Relaxed structures: Cs2N3Br

One point defect at a time was put into Cs2N3Br: N vacancy (2-fold site); Br vacancy; Cs vacancy. The perfect cell has 24 atoms. Its lattice was held, and the atoms relaxed.

A neutral N vacancy (2-fold site) in Cs2N3Br (P4/mbm), 24-atom cell, spin-polarized, relaxed in r2SCAN:
{"group": "Immm", "cell": {"a": 8.985, "b": 8.985, "c": 16.557}, "sites": [["Br", "4i", 0, 0, 0.2515], ["Br", "4j", 0, 0.5, 0.2443], ["Cs", "16o", 0.2468, 0.257, 0.3754], ["N", "2a", 0, 0, 0], ["N", "2c", 0, 0, 0.5], ["N", "2d", 0, 0.5, 0], ["N", "4e", 0.131, 0, 0], ["N", "4f", 0.1311, 0, 0.5], ["N", "4g", 0, 0.369, 0], ["N", "4h", 0, 0.4347, 0.5]]}

A neutral N vacancy (2-fold site) in Cs2N3Br (P4/mbm), 24-atom cell, spin-polarized, relaxed in PBEsol:
{"group": "Immm", "cell": {"a": 8.867, "b": 8.867, "c": 16.289}, "sites": [["Br", "4i", 0, 0, 0.2517], ["Br", "4j", 0, 0.5, 0.2453], ["Cs", "16o", 0.2479, 0.2562, 0.3746], ["N", "2a", 0, 0, 0], ["N", "2c", 0, 0, 0.5], ["N", "2d", 0, 0.5, 0], ["N", "4e", 0.1335, 0, 0], ["N", "4f", 0.1334, 0, 0.5], ["N", "4g", 0, 0.3667, 0], ["N", "4h", 0, 0.434, 0.5]]}

A neutral N vacancy (2-fold site) in Cs2N3Br (P4/mbm), 24-atom cell, spin-polarized, relaxed in HSE06:
{"group": "Immm", "cell": {"a": 9.08, "b": 9.08, "c": 16.748}, "sites": [["Br", "4i", 0, 0, 0.2516], ["Br", "4j", 0, 0.5, 0.2458], ["Cs", "16o", 0.2476, 0.2569, 0.3759], ["N", "2a", 0, 0, 0], ["N", "2c", 0, 0, 0.5], ["N", "2d", 0, 0.5, 0], ["N", "4e", 0.1288, 0, 0], ["N", "4f", 0.1288, 0, 0.5], ["N", "4g", 0, 0.3712, 0], ["N", "4h", 0, 0.4356, 0.5]]}

A neutral Br vacancy in Cs2N3Br (P4/mbm), 24-atom cell, spin-polarized, relaxed in r2SCAN:
23
Lattice="-6.3535 6.3535 0 -6.3535 -6.3535 0 6.3535 0 8.2786" pbc="T T T"
Br -9.53 0 0.001
Br -3.177 0 0.001
Br -6.354 3.177 0.001
Cs -3.162 -3.174 2.059
Cs -6.351 0.015 2.059
Cs -0.002 -0.015 2.059
Cs -3.191 3.174 2.059
N -4.009 -5.521 4.134
N -0.832 -4.009 4.138
N -5.521 -2.344 4.14
N 0.832 -2.344 4.138
N -8.698 -0.832 4.134
N -2.344 -0.832 4.145
N -9.53 0 4.134
N -3.177 0 4.145
N -4.009 0.832 4.145
N -0.832 2.344 4.14
N -6.354 3.177 4.137
N 0 3.177 4.14
Cs -3.192 -3.179 6.22
Cs -6.356 -0.015 6.22
Cs 0.002 0.015 6.22
Cs -3.161 3.179 6.22

A neutral Br vacancy in Cs2N3Br (P4/mbm), 24-atom cell, spin-polarized, relaxed in PBEsol:
23
Lattice="-6.2702 6.2702 0 -6.2702 -6.2702 0 6.2702 0 8.1446" pbc="T T T"
Br -9.405 0 -0.001
Br -3.135 0 0
Br -6.27 3.135 0
Cs -3.107 -3.133 2.025
Cs -6.268 0.028 2.025
Cs -0.002 -0.028 2.025
Cs -3.163 3.133 2.025
N -3.971 -5.434 4.064
N -0.836 -3.971 4.089
N -6.27 -3.135 4.054
N 0 -3.135 4.09
N -5.434 -2.299 4.055
N 0.836 -2.299 4.089
N -8.569 -0.836 4.064
N -2.299 -0.836 4.081
N -9.405 0 4.064
N -3.135 0 4.081
N -3.971 0.836 4.081
N -0.836 2.299 4.055
Cs -3.163 -3.137 6.12
Cs -6.272 -0.028 6.12
Cs 0.002 0.028 6.12
Cs -3.107 3.137 6.12

A neutral Cs vacancy in Cs2N3Br (P4/mbm), 24-atom cell, spin-polarized, relaxed in r2SCAN:
{"group": "I4", "cell": {"a": 8.985, "c": 16.557}, "sites": [["Br", "8c", 0.2396, 0.7599, 0.4935], ["Cs", "2a", 0, 0, 0.3609], ["Cs", "2a", 0, 0, 0.6147], ["Cs", "2a", 0, 0, 0.9037], ["Cs", "4b", 0, 0.5, 0.1182], ["Cs", "4b", 0, 0.5, 0.3807], ["N", "8c", 0.1047, 0.2392, 0.7525], ["N", "8c", 0.1337, 0.2703, 0.2517], ["N", "8c", 0.235, 0.7641, 0.7521]]}

A neutral Cs vacancy in Cs2N3Br (P4/mbm), 24-atom cell, spin-polarized, relaxed in PBEsol:
{"group": "I4", "cell": {"a": 8.867, "c": 16.289}, "sites": [["Br", "8c", 0.2394, 0.76, 0.4932], ["Cs", "2a", 0, 0, 0.3608], ["Cs", "2a", 0, 0, 0.6141], ["Cs", "2a", 0, 0, 0.9044], ["Cs", "4b", 0, 0.5, 0.1181], ["Cs", "4b", 0, 0.5, 0.3811], ["N", "8c", 0.1032, 0.239, 0.7521], ["N", "8c", 0.1306, 0.2715, 0.2523], ["N", "8c", 0.2344, 0.7633, 0.7521]]}

A neutral Cs vacancy in Cs2N3Br (P4/mbm), 24-atom cell, spin-polarized, relaxed in HSE06:
{"group": "I4", "cell": {"a": 9.08, "c": 16.748}, "sites": [["Br", "8c", 0.2382, 0.7604, 0.4927], ["Cs", "2a", 0, 0, 0.3584], ["Cs", "2a", 0, 0, 0.6136], ["Cs", "2a", 0, 0, 0.9077], ["Cs", "4b", 0, 0.5, 0.1187], ["Cs", "4b", 0, 0.5, 0.3809], ["N", "8c", 0.107, 0.2372, 0.7518], ["N", "8c", 0.1359, 0.2744, 0.2526], ["N", "8c", 0.2318, 0.7641, 0.7522]]}
